Relaxed structures from a DFT study of the aqueous cleavage of the Zr-O bond of Zr(OH)3-OSi(OH)3 (a cluster model of a silicate of Zr) by HF; 3 further explicit waters

They can include metastable forms and fragments. Learned potentials proposed many of the starting structures.

The reactants' complex (1 F, 13 H, 10 O, 1 Si and 1 Zr atoms, singlet), relaxed in B3LYP-D4 in a continuum of water:
26
pbc="F F F"
O -0.114 -1.664 -3.658
Si 0.421 -0.728 -2.415
O 1.918 -1.33 -2.128
O 0.442 0.822 -2.938
O -0.498 -0.854 -1.082
Zr -0.921 -0.371 0.802
O -2.689 -1.145 1.147
O 0.352 -1.671 1.679
O -1.894 1.533 -0.019
F 0.066 2.651 -1.146
O 2.658 -0.911 0.471
O 0.812 1.123 0.763
O -1.176 0.774 2.789
H -0.889 -1.355 -4.149
H 2.27 -1.216 -1.211
H 0.305 1.552 -2.268
H -3.604 -1.011 1.422
H 0.338 -1.938 2.61
H -1.221 2.105 -0.517
H -0.407 1.22 3.18
H 1.958 -1.354 1.015
H 3.512 -1.144 0.866
H 0.704 1.8 0.029
H 1.668 0.656 0.635
H -2.361 2.114 0.602
H -1.649 0.342 3.519

The products' complex (1 F, 13 H, 10 O, 1 Si and 1 Zr atoms, singlet), relaxed in B3LYP-D4 in a continuum of water:
26
pbc="F F F"
O -0.704 2.423 -0.652
Si -0.994 2.487 0.985
O -1.831 1.176 1.456
O 0.475 2.627 1.664
O -1.937 3.76 1.387
Zr 1.355 -1.171 0.367
O 1.827 0.372 1.627
O 1.657 -2.663 1.655
O -0.679 -0.975 0.469
F 3.105 -1.385 -0.603
O -1.827 -2.117 -1.918
O 1.153 0.509 -1.246
O 0.769 -2.588 -1.375
H -1.468 2.328 -1.243
H -1.441 0.307 1.127
H 1.044 1.797 1.667
H 2.17 0.182 2.513
H 1.053 -3.052 2.303
H -0.158 -2.505 -1.719
H 1.358 -2.652 -2.143
H -2.046 -1.547 -2.672
H -2.459 -2.852 -1.96
H 1.961 0.936 -1.569
H 0.488 1.229 -1.107
H -1.266 -1.281 -0.247
H -1.606 4.657 1.234

An intermediate (1 F, 13 H, 10 O, 1 Si and 1 Zr atoms, singlet), relaxed in B3LYP-D4 in a continuum of water:
26
pbc="F F F"
O -0.909 -1.78 2.012
Si -1.665 -0.463 1.416
O -2.762 -0.85 0.228
O -2.457 0.137 2.725
O -0.671 0.571 0.698
Zr 0.125 1.39 -0.993
O 2.058 1.537 -0.367
O 0.597 -0.816 -1.517
O -0.431 3.278 -0.712
F 0.404 1.542 -2.98
O 3.024 -0.305 1.345
O 1.354 -2.248 0.599
O -1.999 0.787 -1.781
H -0.082 -2.053 1.54
H -3.523 -1.416 0.423
H -3.088 0.857 2.58
H 2.472 2.399 -0.216
H 1.138 -1.008 -2.298
H -0.449 4.057 -1.284
H 0.9 -1.432 -0.793
H 3.958 -0.45 1.131
H 2.714 0.399 0.71
H 1.775 -3.116 0.508
H 2.057 -1.618 0.927
H -2.455 0.126 -1.206
H -2.082 0.473 -2.695

An intermediate (1 F, 13 H, 10 O, 1 Si and 1 Zr atoms, singlet), relaxed in B3LYP-D4 in a continuum of water:
26
pbc="F F F"
O -1.947 -0.623 2.176
Si -1.818 0.67 1.213
O -2.322 1.951 2.097
O -2.695 0.625 -0.161
O -0.206 0.769 0.798
Zr 1.579 -0.799 0.747
O 2.95 -2.237 0.667
O 2.377 0.291 -0.809
O 0.327 -1.637 -1.002
F 2.289 0.308 2.233
O 0.599 2.198 -1.256
O 0.258 -1.958 1.849
O -1.046 0.279 -2.306
H -1.149 -1.242 2.127
H -2.607 2.75 1.628
H -2.214 0.438 -1.005
H 2.962 -3.077 1.148
H 2.568 -0.091 -1.678
H -0.157 -0.972 -1.564
H -1.301 0.231 -3.24
H 0.882 3.125 -1.268
H 1.419 1.63 -1.186
H 0.027 1.458 0.105
H 0.06 -2.881 1.634
H -0.335 -2.3 -0.749
H -0.501 1.092 -2.198
